Relaxed crystal structures

AgInTeSe (I212121), relaxed in r2SCAN:
{"group": "I2_12_12_1", "cell": {"a": 6.3, "b": 6.395, "c": 12.292}, "sites": [["Ag", "4c", 0, 0.25, 0.1116], ["In", "4c", 0, 0.25, 0.6192], ["Te", "4a", 0.7588, 0, 0.25], ["Se", "4b", 0.25, 0.9874, 0]]}

BaIn2Te2Se2 (Cccm), relaxed in r2SCAN:
{"group": "Cccm", "cell": {"a": 7.055, "b": 11.938, "c": 11.911}, "sites": [["Ba", "4a", 0, 0, 0.25], ["In", "8l", 0.0091, 0.2681, 0], ["Te", "8k", 0.25, 0.25, 0.3214], ["Se", "8l", 0.2206, 0.0837, 0]]}

InGaSiTeSe (P3m1), relaxed in r2SCAN:
{"group": "P3m1", "cell": {"a": 4.002, "c": 20.793}, "sites": [["Si", "1b", "1/3", "2/3", 0.016], ["Si", "1c", "2/3", "1/3", 0.9813], ["Ga", "1b", "1/3", "2/3", 0.1318], ["Ga", "1c", "2/3", "1/3", 0.8655], ["Te", "1c", "2/3", "1/3", 0.1942], ["Te", "1b", "1/3", "2/3", 0.8031], ["Se", "1a", 0, 0, 0.3699], ["Se", "1a", 0, 0, 0.6278], ["In", "1b", "1/3", "2/3", 0.4316], ["In", "1b", "1/3", "2/3", 0.5661]]}
